Relaxed structures from a DFT study of the coincidence interface of Al3Sc(111) with O-terminated α-quartz SiO2(0001)

They can include metastable forms and reference structures, such as a clean host or a free molecule. Learned potentials proposed many of the starting structures, and made any amorphous part.

A slab (Al54O96Sc18Si44, net moment 1.8 μB), relaxed in r2SCAN with the first 24 atoms held:
212
Lattice="8.6688 5.0049 0 -8.6688 5.0049 0 0 0 46.3381" pbc="T T F"
Si -1.861 3.516 25.342
Si -6.321 6.066 25.365
Si 2.376 6.011 25.484
Si -1.43 8.113 25.546
O 2.099 2.583 25.757
O -2.145 4.993 25.856
O 1.904 7.372 26.222
O 7.324 4.431 26.483
O -1.459 2.54 26.596
O 2.559 5.065 26.845
O -6.46 5.19 26.792
O -0.917 7.055 26.767
Al 2.22 3.282 27.42
Al -2.137 5.674 27.504
Al 2.312 8.431 27.647
Sc 6.624 5.895 27.869
Al -0.446 3.307 28
Sc 0.767 5.935 27.959
Al -0.732 8.459 28.083
Al 0.95 0.931 28.226
Al -3.807 3.241 28.218
Al 5.022 3.236 28.203
Al 3.835 5.717 28.173
Sc -4.898 5.805 28.231
O 0.49 4.632 6.036
O 5.546 6.43 6.063
O -3.564 6.82 6.112
O 1.121 9.008 6.152
O 3.12 3.225 7.103
O 6.34 5.482 7.097
O 1.863 7.995 7.16
O 1.801 2.687 7.387
Si 0.737 3.979 7.489
Si -4.339 7.125 7.485
Si 5.16 6.466 7.635
Si 0.66 8.946 7.703
O -0.733 8.307 8.143
O -0.537 3.266 8.182
O -5.051 5.869 8.219
O 3.796 5.862 8.177
O 1.27 5.122 8.507
O -3.09 2.692 8.578
O -3.316 7.79 8.561
O -7.601 5.111 8.737
Si 2.601 5.653 9.229
Si -1.928 8.239 9.225
Si -1.712 3.19 9.268
Si -6.19 5.662 9.332
O -2.004 4.634 9.923
O 6.537 4.686 9.923
O 2.254 7.053 9.964
O 2.212 2.034 10.139
O 3.074 4.565 10.337
O -1.317 2.143 10.447
O -5.646 4.559 10.391
O -1.474 7.186 10.374
Si -1.612 5.726 11.037
Si 2.762 3.188 11.113
Si 7.074 5.688 11.072
Si 2.751 8.131 11.059
O -4.545 2.624 11.745
O 8.441 5.125 11.722
O -0.209 5.302 11.726
O 4.134 2.714 11.826
O 1.627 3.441 12.236
O -2.757 5.779 12.187
O 5.949 5.788 12.242
O 1.601 8.262 12.195
Si 0.473 9.209 12.843
Si 0.463 4.361 12.85
Si -3.85 6.728 12.895
Si 4.815 6.735 12.89
O -0.654 3.392 13.504
O -4.975 5.782 13.571
O 3.693 5.829 13.625
O -0.635 8.27 13.55
O -3.174 2.707 13.992
O -7.525 5.162 13.966
O 1.102 5.304 14.003
O -3.148 7.624 14.052
Si -1.784 3.205 14.634
Si -6.168 5.693 14.649
Si 2.488 5.744 14.696
Si -1.766 8.153 14.688
O 2.212 2.152 15.275
O -2.035 4.614 15.384
O 6.658 4.59 15.379
O 2.248 7.18 15.4
O -1.269 2.115 15.718
O -5.72 4.687 15.841
O 2.889 4.66 15.831
O -1.256 7.114 15.826
Si 2.681 3.179 16.424
Si 7.125 5.709 16.441
Si -1.556 5.678 16.492
Si 2.722 8.245 16.512
O 4.088 2.683 17.047
O -0.181 0.25 17.184
O -4.56 2.743 17.178
O -0.219 5.16 17.24
O 1.545 3.209 17.586
O -2.739 5.835 17.586
O 5.958 5.879 17.55
O 1.591 8.36 17.672
Si -3.882 6.792 18.185
Si 4.813 6.767 18.245
Si 0.468 4.166 18.309
Si 0.481 9.333 18.323
O 3.721 5.758 18.883
O -4.99 5.86 18.893
O -0.663 3.267 19.039
O -0.664 8.435 19.03
O -3.236 7.785 19.286
O -3.214 2.676 19.421
O 1.227 5.032 19.445
O -7.498 5.27 19.454
Si 2.612 5.596 20.037
Si -1.909 8.282 20.04
Si -1.857 3.188 20.123
Si -6.067 5.69 20.071
O 6.401 4.695 20.738
O 2.294 7.043 20.683
O -2.125 4.641 20.785
O 2.467 2.052 20.919
O -5.534 4.534 21.069
O 3.185 4.591 21.18
O -1.51 7.205 21.181
O -1.443 2.145 21.298
Si 2.82 8.122 21.748
Si 6.974 5.67 21.887
Si -1.676 5.757 21.861
Si 2.846 3.219 21.962
O 8.366 5.036 22.401
O -0.248 5.352 22.496
O 4.156 7.56 22.453
O 4.105 2.797 22.897
O 1.565 3.468 22.908
O 1.69 8.319 22.884
O -2.798 5.849 23.035
O 5.928 5.753 23.138
Si 0.56 9.268 23.51
Si 0.459 4.403 23.59
Si 4.826 6.799 23.695
Si -3.761 6.812 23.899
O -0.645 3.46 24.279
O -7.43 5.411 24.414
O -0.38 8.256 24.353
O 3.698 6.018 24.581
O -3.181 2.874 24.673
O 1.127 5.382 24.705
O -4.828 5.903 24.738
O -2.869 7.713 24.942
Sc -2.068 4.219 30.268
Al 2.33 6.65 30.306
Sc 0.828 9.108 30.314
Al -0.65 1.686 30.387
Al 0.847 4.215 30.382
Al 6.566 4.189 30.358
Al -0.624 6.663 30.383
Al 2.266 1.63 30.462
Sc 3.684 4.124 30.525
Al -4.953 4.168 30.519
Al 5.19 6.646 30.455
Al -3.527 6.693 30.502
Al -2.064 2.506 32.745
Al -0.637 4.999 32.74
Al 0.814 7.498 32.749
Sc 0.822 2.502 32.76
Al 3.716 2.478 32.822
Al -6.42 4.984 32.782
Al -3.501 4.977 32.786
Al 2.242 5.005 32.779
Al 5.157 5.003 32.811
Al 8.048 5.005 32.753
Sc -2.063 7.517 32.763
Sc 3.697 7.479 32.787
Al 0.818 0.832 35.133
Al -3.514 3.33 35.141
Al -0.627 3.333 35.133
Al -2.068 5.838 35.137
Sc 0.815 5.837 35.131
Sc 6.603 5.838 35.137
Al -0.622 8.339 35.127
Al 2.264 8.331 35.145
Al 2.254 3.329 35.151
Al 5.162 3.325 35.153
Sc -4.961 5.825 35.155
Al 3.707 5.837 35.155
Al 2.29 1.647 37.549
Al -0.654 1.65 37.542
Al -4.96 4.193 37.549
Sc -2.07 4.166 37.468
Al 0.815 4.194 37.54
Sc 3.706 4.164 37.482
Al 6.6 4.194 37.538
Al -3.539 6.653 37.543
Al -0.603 6.656 37.535
Al 2.234 6.653 37.548
Al 5.177 6.654 37.543
Sc 0.82 9.174 37.469
Sc 0.819 2.499 39.828
Sc -2.07 7.503 39.822
Sc 3.708 7.502 39.832
Al -2.07 2.472 39.998
Al 3.711 2.467 39.997
Al -6.379 5.014 39.998
Al -3.536 5.013 39.998
Al -0.605 5.014 39.994
Al 2.236 5.019 39.996
Al 5.182 5.013 39.995
Al 8.02 5.014 39.997
Al 0.816 7.478 39.999
